Relaxed surfaces of Bi2OSe2 (P4/nmm)

Miller indices refer to the conventional cell with roughly a = 4.1 Å, c = 15.0 Å. A slab's termination, or an adsorbate's site, needn't be the most stable one. Unless it was free, the lattice is the bulk crystal's, which may come from another functional.

A (001) slab (4 Bi, 2 O and 4 Se atoms), relaxed in r2SCAN+rVV10:
10
Lattice="4.0633 0 0 0 4.0633 0 0 0 26.3248" pbc="T T F"
Se 1.016 1.016 7.262
Bi 3.047 3.047 7.876
Se 3.047 3.047 10.501
Bi 1.016 1.016 11.948
O 3.047 1.016 13.162
O 1.016 3.047 13.162
Bi 3.047 3.047 14.376
Se 1.016 1.016 15.824
Bi 1.016 1.016 18.449
Se 3.047 3.047 19.063

A (001) slab (8 Bi, 4 O and 8 Se atoms), relaxed in r2SCAN+rVV10 with the first 12 atoms held:
20
Lattice="4.0633 0 0 0 4.0633 0 0 0 41.0524" pbc="T T F"
O 3.047 1.016 13.162
O 1.016 3.047 13.162
Bi 3.047 3.047 14.4
Se 1.016 1.016 15.857
Bi 1.016 1.016 18.524
Se 3.047 3.047 19.095
Se 1.016 1.016 21.958
Bi 3.047 3.047 22.529
Se 3.047 3.047 25.195
Bi 1.016 1.016 26.652
O 3.047 1.016 27.89
O 1.016 3.047 27.89
Se 1.016 1.016 7.34
Bi 3.047 3.047 7.888
Se 3.047 3.047 10.51
Bi 1.016 1.016 11.952
Bi 3.047 3.047 29.1
Se 1.016 1.016 30.543
Bi 1.016 1.016 33.164
Se 3.047 3.047 33.712
